Relaxed point defects in ScIn3S6 (I41/amd)

Each is one defect in a periodic cell, named by the atoms that it adds and removes. Nearby atoms may have rearranged, and its site needn't be the most stable one. Unless it was free, the lattice is the bulk crystal's, which may come from another functional.

One S vacancy (In24S47Sc8, charge +2), loosely relaxed in r2SCAN:
79
Lattice="-7.5808 -7.5808 0 7.5808 -7.5808 0 -3.7904 -3.7904 16.5198" pbc="T T T"
S -1.797 -9.504 0.021
S 1.799 -9.507 0.022
S -1.812 -5.687 0.032
S 1.815 -5.685 0.026
Sc -0.001 -3.791 0.013
S -1.786 -13.329 0.064
S 1.793 -13.322 0.06
In -3.821 -9.395 1.419
In 3.823 -9.391 1.419
S 0.007 -11.667 2.588
S 0.005 -7.547 2.581
S 0.006 -3.862 2.574
In -2.039 -13.019 2.717
In 2.047 -13.025 2.713
In 1.724 -5.706 2.746
In -1.711 -5.705 2.754
S -3.924 -11.398 2.884
S -3.851 -7.382 2.872
S 3.86 -7.379 2.872
S -3.653 -3.819 2.881
S -2.065 -13.263 5.348
S -5.509 -5.681 5.347
S -2.069 -5.693 5.387
S 2.078 -5.695 5.386
In -3.837 -11.214 5.641
In 3.842 -11.212 5.634
In -3.801 -7.734 5.602
In 3.808 -7.735 5.604
S -5.648 -9.455 5.722
S -1.989 -9.492 5.691
S 1.993 -9.493 5.682
S 5.656 -9.455 5.716
In 0.003 -13.256 6.747
In 0.005 -5.683 6.77
S -7.577 -11.292 8.273
S -3.792 -11.293 8.29
S 0 -11.292 8.256
S 3.801 -11.295 8.284
Sc -9.463 -9.468 8.283
Sc -5.691 -9.47 8.292
Sc -1.889 -9.476 8.271
Sc 1.896 -9.482 8.262
S -3.788 -7.665 8.271
S 0.008 -7.671 8.253
S 3.791 -7.664 8.273
S -7.577 -7.646 8.264
In -3.791 -13.28 9.79
In -3.786 -5.7 9.784
S -9.415 -9.494 10.841
S -1.818 -9.484 10.835
S 1.84 -9.501 10.825
S -5.758 -9.478 10.853
In -7.576 -11.23 10.974
In 0 -11.232 10.967
In 0.023 -7.755 10.958
In -7.598 -7.749 10.967
S 1.703 -13.293 11.119
S -1.696 -5.714 11.117
S -5.86 -13.284 11.15
S -1.72 -13.28 11.15
S -0.025 -15.03 13.681
S -7.598 -11.574 13.67
S 0.017 -11.571 13.666
S 0.027 -7.455 13.675
In -2.012 -5.756 13.74
In -5.566 -5.749 13.744
S -3.786 -3.86 13.704
In -5.547 -13.293 13.791
In -2.038 -13.291 13.788
S -3.791 -15.143 13.966
S -3.792 -11.483 13.965
S -3.791 -7.524 13.961
In -7.566 -9.516 15.033
In -0.005 -9.517 15.034
Sc 3.797 -11.338 16.08
Sc -3.792 -15.172 16.458
Sc -3.789 -11.371 16.517
S -5.527 -5.607 16.508
S -2.048 -5.614 16.504

One Sc vacancy (In24S48Sc7, charge -3), relaxed in r2SCAN:
79
Lattice="-7.5808 -7.5808 0 7.5808 -7.5808 0 -3.7904 -3.7904 16.5198" pbc="T T T"
Sc 0 -7.583 -0.002
S -1.77 -5.666 0.009
S 1.772 -5.665 0.002
Sc -0.001 -3.648 0.036
S 1.801 -1.844 0.038
S -1.804 -1.844 0.051
In -3.804 -9.553 1.421
In 3.796 -9.557 1.425
In 1.708 -13.413 2.543
S 0.006 -11.492 2.502
In -1.69 -13.415 2.561
S 0.002 -7.522 2.568
S 0.004 -3.876 2.623
In -1.758 -5.693 2.682
In 1.764 -5.695 2.671
S -3.745 -11.594 2.86
S -3.749 -7.481 2.86
S 3.754 -7.481 2.86
S -3.831 -4.012 2.866
S 0.012 -15.129 2.976
S -2.1 -13.248 5.41
S -5.475 -5.671 5.414
S -2.056 -5.695 5.391
S 2.058 -5.695 5.387
In -3.766 -11.239 5.507
In 3.764 -11.244 5.523
In -3.809 -7.725 5.509
In 3.805 -7.723 5.499
S -5.605 -9.505 5.694
S -1.962 -9.46 5.705
S 1.963 -9.462 5.709
S 5.598 -9.51 5.702
In 0.004 -13.282 6.698
In 0 -5.692 6.75
S 0 -11.299 8.243
S -7.58 -7.672 8.235
S -7.579 -11.293 8.261
S -3.792 -11.29 8.253
S 3.792 -11.283 8.281
Sc -5.68 -9.472 8.253
Sc -1.895 -9.478 8.257
Sc 1.891 -9.484 8.261
S -3.789 -7.656 8.271
S 0.002 -7.666 8.262
S 3.789 -7.663 8.256
Sc -1.895 -1.897 8.258
In -3.786 -13.263 9.766
In -3.792 -5.675 9.818
S -5.748 -9.494 10.806
S -1.826 -9.495 10.81
S 1.816 -9.451 10.821
S -9.385 -9.445 10.815
In -7.593 -11.231 11.017
In 0.02 -11.231 11.005
In -7.549 -7.712 10.993
In -0.021 -7.717 11.007
S -5.845 -13.261 11.127
S -1.73 -13.261 11.125
S 1.687 -13.285 11.102
S -1.688 -5.708 11.105
S -3.795 -3.83 13.54
S 0.043 -14.943 13.65
S -7.54 -11.474 13.656
S -0.039 -11.475 13.655
S -0.041 -7.362 13.654
In -5.551 -13.26 13.843
In -2.032 -13.264 13.833
S -3.794 -15.081 13.893
S -3.788 -11.432 13.948
S -3.795 -7.464 14.014
In -5.496 -5.542 13.973
In -2.095 -5.546 13.952
In -7.584 -9.398 15.09
In 0.016 -9.403 15.094
S -5.589 -17.114 16.475
S -1.983 -17.111 16.465
Sc -3.786 -15.309 16.48
S -5.56 -13.292 16.513
S -2.018 -13.29 16.507

One Sc vacancy (In24S48Sc7, charge -2, atomic moments summing to 0.6 μB), relaxed in r2SCAN:
79
Lattice="-7.5808 -7.5808 0 7.5808 -7.5808 0 -3.7904 -3.7904 16.5198" pbc="T T T"
Sc 0 -7.583 -0.001
S -1.769 -5.658 0.013
S 1.77 -5.657 0.008
S -5.811 -9.381 0.085
Sc -0.001 -3.652 0.056
S -1.773 -1.803 0.09
In -3.797 -9.552 1.419
In 3.792 -9.556 1.421
In -1.738 -13.419 2.509
S 0.004 -11.548 2.495
In -5.831 -5.837 2.501
S 0.001 -7.519 2.567
S 0.003 -3.867 2.633
In -1.758 -5.689 2.695
In 1.762 -5.691 2.689
S -3.752 -11.594 2.848
S 0.007 -15.149 2.934
S -3.752 -7.481 2.854
S 3.757 -7.481 2.853
S -3.828 -4.012 2.853
S -2.07 -13.274 5.372
S -5.501 -5.691 5.376
S -2.069 -5.696 5.389
S 2.068 -5.697 5.387
In -3.751 -11.25 5.508
In 3.753 -11.249 5.523
In -3.81 -7.731 5.518
In 3.807 -7.73 5.512
S -5.599 -9.518 5.69
S -1.959 -9.467 5.7
S 1.957 -9.466 5.706
S 5.599 -9.513 5.698
In 0.005 -13.275 6.715
In -0.001 -5.69 6.744
S -3.786 -11.297 8.249
S 0.005 -11.295 8.248
Sc -5.682 -9.481 8.25
S -7.574 -7.668 8.245
S -7.582 -11.295 8.259
S 3.787 -11.286 8.27
Sc -1.894 -9.477 8.256
Sc 1.893 -9.473 8.264
S -3.793 -7.66 8.265
S -0.003 -7.658 8.265
S 3.794 -7.66 8.255
Sc -1.894 -1.896 8.257
In -3.786 -13.265 9.771
In -3.791 -5.68 9.798
S -5.744 -9.489 10.808
S -1.829 -9.489 10.813
S -9.386 -9.442 10.817
S 1.811 -9.439 10.824
In -7.594 -11.224 11.003
In 0.022 -11.225 10.995
In -7.54 -7.706 10.991
In -0.036 -7.706 11.007
S -5.855 -13.258 11.128
S -1.719 -13.26 11.126
S 1.715 -13.264 11.139
S -1.718 -5.681 11.145
S -3.793 -3.81 13.586
S 0.038 -14.946 13.661
S -7.543 -11.475 13.662
S -0.036 -11.474 13.661
S -0.034 -7.364 13.666
In -5.549 -13.264 13.827
In -2.029 -13.267 13.821
S -3.791 -15.089 13.884
S -3.788 -11.437 13.95
S -3.794 -7.408 14.02
In -5.541 -5.54 14.016
In -2.048 -5.543 14.006
In -7.581 -9.4 15.095
In 0.008 -9.404 15.098
S -2.015 -17.154 16.427
S 2.024 -9.578 16.431
Sc -3.788 -15.304 16.461
S -5.559 -13.301 16.508
S -2.02 -13.299 16.505

One In vacancy (In23S48Sc8, charge -3), loosely relaxed in r2SCAN:
79
Lattice="-7.5808 -7.5808 0 7.5808 -7.5808 0 -3.7904 -3.7904 16.5198" pbc="T T T"
Sc 0.003 -15.143 0.013
S -1.811 -13.27 0.027
S 1.818 -13.267 0.026
Sc 0.004 -11.393 0.014
In -3.788 -9.477 1.479
In 3.794 -9.476 1.479
S 0.009 -7.5 2.523
S 0.004 -3.868 2.521
S 0.004 -15.088 2.556
S 0.006 -11.451 2.557
In -1.756 -5.685 2.743
In 1.771 -5.682 2.736
S -3.791 -11.526 2.84
S -3.777 -7.43 2.839
S 3.787 -7.429 2.84
S -3.776 -3.945 2.835
In -1.74 -13.269 2.908
In 1.754 -13.271 2.898
S -2.092 -13.268 5.418
S -5.486 -5.694 5.414
S -2.022 -5.69 5.37
S 2.028 -5.688 5.369
In -3.705 -11.276 5.583
In 3.702 -11.279 5.576
In -3.881 -7.686 5.576
In 3.883 -7.684 5.574
S -5.592 -9.565 5.706
S 5.588 -9.568 5.707
S -1.995 -9.394 5.704
S 1.997 -9.394 5.703
In 0.002 -5.687 6.752
S 0.004 -11.234 8.246
S -7.583 -7.72 8.244
S -7.58 -11.318 8.293
S -3.806 -11.276 8.287
S 3.801 -11.277 8.282
Sc -1.834 -9.535 8.259
Sc 1.838 -9.529 8.262
Sc -9.417 -9.425 8.264
Sc -5.748 -9.42 8.263
S -3.777 -7.681 8.284
S 3.78 -7.679 8.282
S 0 -7.638 8.293
In -3.761 -13.27 9.726
In -3.816 -5.688 9.724
In 0.003 -11.201 10.794
In -7.58 -7.758 10.794
S -9.423 -9.506 10.868
S -5.737 -9.505 10.866
S -1.836 -9.45 10.863
S 1.84 -9.45 10.865
In -7.579 -11.223 10.962
In 0.001 -7.728 10.962
S -5.839 -13.269 11.139
S -1.715 -13.271 11.122
S 1.717 -13.269 11.12
S -1.74 -5.684 11.137
S 0.004 -15.008 13.612
S 0 -11.529 13.612
S -7.579 -11.541 13.664
S -0.002 -7.415 13.665
In -5.537 -13.287 13.783
In -2.014 -13.284 13.76
In -5.566 -5.672 13.761
In -2.045 -5.671 13.78
S -3.782 -11.466 13.931
S -3.799 -7.494 13.928
S -3.78 -15.101 13.959
S -3.799 -3.854 13.959
In -7.611 -9.456 15.013
In 0.037 -9.501 15.013
S -5.589 -13.27 16.501
S -1.976 -13.273 16.488
Sc -3.781 -11.37 16.493
S -5.602 -9.481 16.494
S -1.975 -9.475 16.49
Sc -3.796 -7.586 16.49
S -5.598 -5.681 16.488
S -1.985 -5.688 16.498

One interstitial S atom (In24S49Sc8, charge -2), loosely relaxed in r2SCAN:
81
Lattice="-7.5808 -7.5808 0 7.5808 -7.5808 0 -3.7904 -3.7904 16.5198" pbc="T T T"
S 1.778 -9.513 0.004
S 1.802 -5.74 0.046
Sc -0.123 -3.878 0.004
S -1.795 -1.887 0.024
Sc -0.002 -7.602 0.057
S -1.818 -5.75 0.079
S -4.82 -7.096 0.583
In 3.789 -9.513 1.477
In -3.882 -9.285 1.462
S 0.146 -11.615 2.476
S -7.591 -7.615 2.535
In -1.708 -13.332 2.639
S 0.096 -7.517 2.625
S -0.044 -3.887 2.615
In 1.793 -5.615 2.684
S -3.746 -11.476 2.84
In -5.723 -5.926 2.761
In -1.718 -5.764 2.831
S 3.796 -7.43 2.873
S -3.785 -4.005 2.878
S -3.584 -7.532 3.332
S -2.036 -13.255 5.361
S 2.105 -5.649 5.4
In -3.727 -11.185 5.483
In 3.764 -11.208 5.502
In 3.782 -7.702 5.52
S -5.498 -5.682 5.47
S -2.004 -5.621 5.533
S 1.955 -9.454 5.723
S 5.594 -9.46 5.693
S -5.547 -9.457 5.775
S -1.861 -9.519 5.834
In -3.668 -7.705 5.811
In -0.004 -13.227 6.771
In 0.079 -5.666 6.816
Sc -1.894 -17.028 8.247
S -7.587 -11.259 8.299
S -3.781 -11.293 8.275
S 0.038 -11.304 8.345
S 3.796 -11.271 8.262
Sc -5.682 -9.491 8.308
Sc 1.91 -9.464 8.29
S -7.578 -7.653 8.265
S 0.02 -7.662 8.304
S 3.792 -7.639 8.254
Sc -1.862 -9.524 8.351
S -3.766 -7.691 8.402
In -3.806 -13.255 9.788
In -3.814 -5.623 9.805
S -1.882 -17.024 10.805
S 1.873 -9.475 10.85
S -5.805 -9.474 10.859
S -1.778 -9.487 10.892
In -7.66 -11.201 11.003
In -7.621 -7.711 10.996
In 0.05 -7.729 11.03
S -1.748 -13.253 11.146
S 1.698 -13.279 11.135
S -5.906 -13.203 11.071
In 0.047 -11.225 11.077
S -1.743 -5.718 11.125
S -7.667 -11.51 13.606
S -0.044 -7.442 13.64
S -0.063 -14.996 13.653
S -0.013 -11.548 13.684
S -4.099 -14.826 13.823
In -2.107 -13.265 13.832
In -5.588 -12.896 13.773
In -2.168 -5.99 13.784
S -3.976 -7.738 13.93
In -5.625 -5.81 13.891
S -3.822 -4.098 13.853
S -3.683 -11.273 14.002
In -0.043 -9.474 15.048
In -7.65 -9.516 15.131
S -2.513 -16.738 15.431
Sc -11.043 -11.346 16.425
S -2.066 -6.06 16.417
Sc -3.959 -15.133 16.453
S -5.644 -13.201 16.517
S 1.954 -9.556 16.507

One interstitial In atom (In25S48Sc8, charge +3), relaxed in r2SCAN:
81
Lattice="-7.5808 -7.5808 0 7.5808 -7.5808 0 -3.7904 -3.7904 16.5198" pbc="T T T"
S -1.789 -13.274 0.032
S 1.821 -13.276 0.031
S -1.773 -9.455 0.009
S 1.808 -9.453 0.004
S -1.789 -5.637 0.035
S 1.823 -5.634 0.032
In -3.767 -9.456 1.441
In 3.794 -9.455 1.443
S 0.017 -15.101 2.579
S 0.019 -11.481 2.579
S 0.017 -7.43 2.58
S 0.021 -3.809 2.579
In -1.798 -13.192 2.706
In 1.832 -13.195 2.707
In -1.795 -5.716 2.709
In 1.835 -5.721 2.71
S -3.814 -11.493 2.882
S -3.813 -7.418 2.881
S 3.851 -7.417 2.882
S -3.731 -3.915 2.88
In -7.554 -9.455 4.134
S -2.019 -13.29 5.379
S -5.514 -5.708 5.378
S -2.017 -5.621 5.378
S 2.067 -5.622 5.379
In -3.701 -7.643 5.55
In -3.7 -11.27 5.556
In 3.751 -11.267 5.552
In 3.75 -7.644 5.553
S -5.612 -9.455 5.678
S -1.981 -9.456 5.681
S 2.031 -9.457 5.682
S 5.664 -9.455 5.676
In 0.023 -13.235 6.813
In 0.025 -5.676 6.813
S -3.788 -11.261 8.226
S 3.842 -11.26 8.223
S -3.792 -7.648 8.222
S 3.844 -7.65 8.225
S -7.551 -11.252 8.278
S 0.026 -11.252 8.258
Sc -1.874 -9.452 8.291
Sc 1.931 -9.454 8.294
S -7.554 -7.66 8.276
S 0.03 -7.655 8.261
Sc -9.436 -9.456 8.4
Sc -5.668 -9.455 8.406
In -3.767 -13.247 9.754
In -3.768 -5.664 9.753
S 1.866 -9.461 10.829
S -1.809 -9.446 10.826
S -9.385 -9.462 10.883
S -5.721 -9.448 10.889
In -7.544 -11.217 11.017
In 0.017 -11.192 10.987
In -7.564 -7.692 11.018
In 0.038 -7.714 10.989
S -5.831 -13.251 11.123
S -1.703 -13.239 11.121
S 1.737 -13.241 11.109
S -1.691 -5.668 11.105
S 0.01 -14.964 13.67
S -7.559 -11.524 13.67
S 0.007 -11.513 13.654
S 0.025 -7.395 13.656
In -2.007 -5.672 13.749
In -5.519 -13.254 13.8
In -2.037 -13.234 13.783
In -5.545 -5.655 13.765
S -3.77 -15.078 13.949
S -3.781 -7.489 13.884
S -3.769 -3.839 13.886
S -3.785 -11.41 13.951
In -7.564 -9.454 15.03
In 0.016 -9.455 15.027
Sc -3.775 -7.549 16.367
Sc -3.775 -3.782 16.369
Sc -3.772 -15.152 16.486
Sc -3.77 -11.336 16.488
S -5.569 -5.665 16.503
S -1.981 -5.667 16.495

One interstitial In atom (In25S48Sc8, charge +1), loosely relaxed in r2SCAN:
81
Lattice="-7.5808 -7.5808 0 7.5808 -7.5808 0 -3.7904 -3.7904 16.5198" pbc="T T T"
S -1.851 -1.901 0.007
In -3.834 -9.478 1.468
In 3.725 -9.478 1.475
S -0.02 -11.567 2.522
S -7.542 -7.575 2.548
S -0.016 -7.389 2.519
S 0.039 -3.798 2.545
In -1.777 -13.406 2.735
In -5.763 -5.81 2.681
In -1.775 -5.552 2.732
In 1.817 -5.562 2.681
S -3.733 -11.513 2.868
S -3.733 -7.442 2.867
S 3.801 -7.401 2.893
S -3.779 -3.975 2.892
In 1.299 -9.479 3.31
S -2.01 -13.248 5.418
S -5.485 -5.676 5.375
S -2.009 -5.705 5.417
S 2.095 -5.697 5.376
In -3.758 -11.216 5.54
In -3.758 -7.738 5.537
In 3.876 -11.284 5.625
In 3.876 -7.671 5.624
S -5.583 -9.475 5.69
S -1.91 -9.477 5.693
S 5.63 -9.478 5.714
S 2.012 -9.477 5.822
In 0.055 -13.265 6.791
In 0.055 -5.686 6.792
S -3.774 -11.287 8.244
S -3.774 -7.661 8.243
S -7.566 -11.28 8.27
S 0.019 -11.282 8.291
S 3.791 -11.286 8.289
Sc -9.458 -9.474 8.298
Sc -5.667 -9.472 8.267
Sc -1.88 -9.472 8.273
S -7.565 -7.667 8.269
S 0.023 -7.67 8.291
S 3.786 -7.669 8.286
Sc 1.9 -9.48 8.436
In -3.799 -13.242 9.77
In -3.79 -5.711 9.779
S -9.392 -9.475 10.842
S -5.723 -9.481 10.828
S -1.831 -9.478 10.832
S 1.831 -9.479 10.925
In -7.559 -11.218 10.982
In -0.015 -11.23 11.002
In -7.55 -7.739 10.983
In -0.02 -7.725 11.003
S -5.871 -13.271 11.119
S -1.722 -13.278 11.105
S 1.719 -13.265 11.132
S -1.724 -5.678 11.127
S -0.024 -14.996 13.636
S -7.603 -11.539 13.639
S -0.034 -11.55 13.648
In -2.083 -13.278 13.725
S -0.028 -7.41 13.651
In -5.587 -13.267 13.797
In -5.573 -5.69 13.81
In -2.074 -5.679 13.772
S -3.839 -15.109 13.877
S -3.832 -11.434 13.872
S -3.819 -7.51 13.927
S -3.825 -3.859 13.931
In -7.575 -9.477 15
In 0.009 -9.482 15
Sc -3.807 -15.181 16.395
S -2.024 -13.27 16.411
Sc -3.804 -11.357 16.389
S -5.607 -17.065 16.518
S -1.985 -17.063 16.504
S -5.589 -13.267 16.516
Sc 3.775 -11.383 16.481
S -5.607 -9.476 16.515
S -1.981 -9.476 16.504
Sc -3.806 -7.581 16.478
S -1.988 -5.689 16.461

One interstitial In atom (In25S48Sc8, charge +2, atomic moments summing to 0.6 μB), loosely relaxed in r2SCAN:
81
Lattice="-7.5808 -7.5808 0 7.5808 -7.5808 0 -3.7904 -3.7904 16.5198" pbc="T T T"
S -1.811 -13.27 0.018
S 1.821 -13.259 0.009
S 1.781 -9.483 0
S -1.805 -5.687 0.015
S 1.818 -5.694 0.009
In 3.844 -9.478 1.408
In -3.785 -9.476 1.458
S -0.04 -11.546 2.534
S -0.039 -7.409 2.528
S -0.009 -3.826 2.549
S -0.011 -15.13 2.554
In -1.849 -13.428 2.716
In -5.799 -5.806 2.706
In 1.783 -5.569 2.706
In -1.847 -5.528 2.714
S -3.746 -11.534 2.859
S 3.704 -7.483 2.903
S -3.746 -7.42 2.859
S -3.878 -3.895 2.901
In 1.016 -9.475 3.485
S -2.021 -13.26 5.383
S -5.489 -5.671 5.371
S -2.019 -5.693 5.382
S 2.091 -5.705 5.371
In -3.745 -11.221 5.538
In -3.744 -7.733 5.536
In 3.873 -11.282 5.631
In 3.871 -7.673 5.634
S -5.558 -9.477 5.671
S -1.884 -9.479 5.658
S 5.618 -9.477 5.708
S 1.989 -9.478 5.805
In 0.045 -13.269 6.783
In 0.046 -5.682 6.785
S -3.765 -11.286 8.226
S -3.764 -7.662 8.224
S -7.565 -11.279 8.258
S 0.017 -11.286 8.283
S 3.785 -11.281 8.279
Sc -9.457 -9.474 8.299
Sc -5.664 -9.473 8.255
Sc -1.871 -9.473 8.259
S -7.566 -7.669 8.256
S 0.025 -7.668 8.28
S 3.779 -7.676 8.282
Sc 1.893 -9.483 8.46
In -3.788 -13.241 9.764
In -3.777 -5.714 9.766
S -9.383 -9.475 10.837
S -5.717 -9.476 10.813
S -1.838 -9.476 10.815
S 1.819 -9.482 10.928
In -7.547 -11.214 10.977
In -0.036 -11.233 11.003
In -7.548 -7.737 10.974
In -0.032 -7.72 10.998
S -5.863 -13.273 11.115
S -1.718 -13.284 11.115
S 1.723 -13.261 11.114
S -1.715 -5.673 11.126
S 0.002 -14.996 13.647
S -7.571 -11.538 13.644
S -0.012 -11.555 13.66
S -0.006 -7.411 13.657
In -5.56 -13.274 13.776
In -2.04 -13.289 13.759
In -5.535 -5.688 13.757
In -2.04 -5.671 13.778
S -3.802 -15.111 13.898
S -3.791 -11.449 13.889
S -3.78 -7.509 13.922
S -3.793 -3.853 13.931
In -7.564 -9.48 15.008
In 0.013 -9.482 15.007
Sc -3.793 -15.18 16.395
Sc -3.789 -11.359 16.385
S -5.566 -13.268 16.508
Sc -11.351 -11.365 16.471
Sc -3.77 -7.585 16.463
S -5.574 -5.686 16.476
S -1.974 -5.684 16.5

S in place of one Sc atom (In24S49Sc7, charge -1), loosely relaxed in r2SCAN:
80
Lattice="-7.5808 -7.5808 0 7.5808 -7.5808 0 -3.7904 -3.7904 16.5198" pbc="T T T"
S 1.852 -5.738 0.014
Sc 0.219 -3.79 0.049
S 2.04 -2.069 0.045
S -2.092 -12.684 0.155
In -3.606 -9.616 1.49
In 3.774 -9.469 1.534
In -5.921 -5.95 2.486
S 0.115 -11.489 2.56
S -0.016 -7.507 2.557
S 0.046 -3.879 2.602
S -0.182 -15.178 2.684
In -1.712 -13.253 2.707
In -1.76 -5.671 2.681
S -3.779 -7.47 2.831
In 1.758 -5.718 2.761
S -3.804 -3.997 2.81
S 3.765 -7.427 2.893
S -3.751 -11.558 3.002
S -5.526 -5.707 5.322
S -2.081 -13.259 5.442
S -2.08 -5.684 5.368
S 2.06 -5.697 5.432
In 3.73 -11.241 5.455
In -3.816 -7.722 5.499
In 3.796 -7.731 5.548
In -3.778 -11.221 5.592
S -5.624 -9.485 5.721
S -1.966 -9.451 5.718
S 1.941 -9.46 5.698
S 5.583 -9.513 5.677
In 0.026 -13.266 6.724
In -0.032 -5.686 6.744
S 3.767 -11.302 8.221
S -7.601 -7.672 8.243
Sc -1.918 -1.917 8.225
S -7.593 -11.289 8.265
S -3.797 -11.272 8.291
S -0.007 -11.295 8.265
Sc -5.696 -9.464 8.265
Sc -1.896 -9.465 8.261
Sc 1.88 -9.487 8.255
S -3.796 -7.656 8.252
S 3.779 -7.672 8.267
S -0.01 -7.646 8.279
In -3.755 -5.675 9.744
In -3.797 -13.271 9.766
S -9.453 -9.482 10.795
S -5.796 -9.455 10.83
S 1.817 -9.452 10.819
S -1.841 -9.448 10.827
In -7.639 -7.728 10.936
In -7.615 -11.217 10.981
In -0.007 -11.18 11.006
In -0.024 -7.686 10.982
S 1.721 -13.257 11.081
S -5.866 -13.241 11.118
S -1.718 -13.242 11.119
S -1.77 -5.637 11.197
S -0.027 -15.023 13.618
S 0.018 -7.39 13.594
S -7.583 -11.492 13.656
S 0.032 -11.53 13.66
In -5.566 -5.892 13.654
In -5.533 -13.265 13.81
In -2.041 -13.203 13.802
S -3.757 -15.054 13.92
S -3.799 -11.403 13.913
S -3.687 -7.501 13.964
In -1.972 -5.618 14.019
S 3.586 -11.501 14.158
In 0.051 -9.431 15.015
In -7.587 -9.46 15.119
S 3.199 -11.657 16.262
S -2.052 -17.109 16.416
Sc -3.758 -15.156 16.518
S -1.94 -13.237 16.488
S -5.497 -13.127 16.484
Sc -3.742 -11.327 16.499
S -5.54 -9.377 16.51
S -5.56 -5.813 16.47

S in place of one In atom (In23S49Sc8, charge +1), loosely relaxed in r2SCAN:
80
Lattice="-7.5808 -7.5808 0 7.5808 -7.5808 0 -3.7904 -3.7904 16.5198" pbc="T T T"
S -1.83 -13.279 -0.001
S 1.801 -9.497 0.01
Sc -0.015 -7.6 0
S 1.825 -5.697 0
S -1.804 -1.914 0.015
In -3.792 -9.456 1.46
In 3.788 -9.474 1.511
S -0.014 -11.423 2.537
S 0.017 -3.85 2.542
S 0.005 -15.072 2.558
S 0.004 -7.492 2.561
In -1.752 -13.25 2.719
In 1.747 -13.243 2.696
In -1.746 -5.669 2.708
In 1.765 -5.67 2.72
S -3.783 -11.509 2.867
S -3.792 -7.395 2.854
S 3.798 -7.401 2.877
S -3.795 -3.95 2.884
S -2.051 -13.219 5.409
S -2.074 -5.657 5.395
S 2.085 -5.656 5.402
S -5.53 -5.64 5.403
In -3.765 -11.19 5.546
In -3.792 -7.684 5.529
In 3.795 -7.687 5.549
In 3.768 -11.199 5.566
S 5.588 -9.454 5.708
S -5.586 -9.449 5.701
S -1.925 -9.428 5.67
S 1.929 -9.431 5.678
In 0.003 -13.224 6.8
In 0.002 -5.704 6.753
Sc -1.856 -9.338 8.15
S -7.574 -11.256 8.207
Sc 1.857 -9.341 8.158
Sc -1.9 -17.023 8.276
S -3.706 -11.191 8.302
S 0 -11.216 8.332
S 3.714 -11.19 8.313
Sc -5.665 -9.44 8.27
S -7.575 -7.633 8.286
S -3.784 -7.611 8.263
S 0.002 -7.618 8.323
S 3.79 -7.618 8.271
In -3.819 -13.188 9.765
In -3.759 -5.612 9.767
S -9.409 -9.523 10.831
S -5.743 -9.519 10.828
In -7.574 -11.306 10.881
In 0.003 -11.482 10.953
S -1.642 -9.421 11.004
S 1.646 -9.422 11.01
In -7.578 -7.804 11
S -5.838 -13.275 11.109
S -1.754 -13.332 11.141
S 1.756 -13.332 11.143
S -1.738 -5.697 11.107
S 0.001 -8.188 11.293
S -0.004 -7.672 13.396
In -5.427 -13.113 13.642
S -7.582 -11.61 13.623
S 0.003 -11.632 13.63
In -2.158 -5.541 13.632
S 0.001 -15.058 13.653
In -2.02 -13.32 13.85
S -3.844 -15.054 13.921
S -3.669 -11.379 13.946
S 3.67 -11.379 13.942
S -3.741 -7.481 13.924
In -5.56 -5.739 13.856
In -0.003 -9.613 15.026
In -7.576 -9.547 15.025
S -5.63 -13.276 16.423
S -1.948 -5.69 16.419
S -1.993 -17.063 16.49
Sc -3.824 -15.17 16.502
S -5.584 -9.477 16.499
Sc -3.756 -7.579 16.506
Sc -3.781 -3.805 16.515

Sc in place of one S atom (In24S47Sc9, charge +1), loosely relaxed in r2SCAN:
80
Lattice="-7.5808 -7.5808 0 7.5808 -7.5808 0 -3.7904 -3.7904 16.5198" pbc="T T T"
S -1.815 -13.306 0.046
S -1.776 -9.443 0.022
S 1.773 -9.448 0.018
S 1.807 -13.31 0.052
Sc -0.003 -11.39 0.164
In -3.764 -9.487 1.487
In 3.76 -9.495 1.485
S -0.002 -11.853 2.602
S 0.005 -7.266 2.561
S 0.005 -3.604 2.569
In -1.811 -5.557 2.666
In 1.824 -5.561 2.652
In -1.505 -14.005 2.786
S -3.75 -11.557 2.812
In -6.072 -6.421 2.82
S -3.828 -3.978 2.817
S -3.616 -7.456 2.872
S 3.623 -7.464 2.873
Sc -7.589 -9.053 3.907
S -2.059 -13.267 5.406
In -3.744 -11.2 5.387
In 3.734 -11.203 5.393
S -5.519 -5.678 5.42
S -2.037 -5.563 5.36
S 2.042 -5.561 5.355
In -3.727 -7.597 5.532
In 3.734 -7.599 5.535
S -5.69 -9.364 5.568
S 5.69 -9.385 5.578
S -2.014 -9.423 5.679
S 2.012 -9.416 5.682
In -0.005 -13.217 6.794
In 0.003 -5.648 6.761
S -7.567 -11.238 8.244
S -3.816 -11.242 8.164
S 3.821 -11.239 8.166
S -3.8 -7.631 8.223
S 0.007 -7.641 8.229
S 3.818 -7.638 8.226
Sc -1.878 -17.028 8.306
S 0 -11.234 8.258
Sc -5.682 -9.44 8.306
Sc -1.905 -9.446 8.264
Sc 1.917 -9.446 8.273
S -7.576 -7.644 8.264
In -3.794 -13.202 9.716
In -3.791 -5.619 9.715
S -9.401 -9.463 10.816
S 1.828 -9.455 10.816
S -5.742 -9.435 10.815
S -1.845 -9.438 10.808
In -7.554 -11.208 10.978
In -0.024 -11.19 10.981
In -7.59 -7.684 10.971
In 0.003 -7.699 10.955
S -5.843 -13.241 11.115
S -1.744 -13.237 11.116
S 1.714 -13.225 11.083
S -1.715 -5.656 11.078
S -0.003 -14.977 13.638
S -7.561 -11.522 13.641
S -0.026 -11.526 13.645
S -0.001 -7.391 13.63
In -5.52 -13.292 13.826
In -2.072 -13.287 13.818
In -5.584 -5.643 13.762
In -2.002 -5.647 13.76
S -3.79 -3.804 13.775
S -3.797 -11.427 13.943
S -3.796 -7.437 13.892
S -3.792 -15.109 14.022
In -7.63 -9.462 15.037
In 0.047 -9.456 15.025
Sc 3.784 -11.274 16.198
Sc -3.792 -7.481 16.395
Sc -3.789 -11.312 16.49
S -5.582 -9.372 16.493
S -1.998 -9.37 16.485
S -5.582 -5.585 16.504
S -2.002 -5.582 16.505
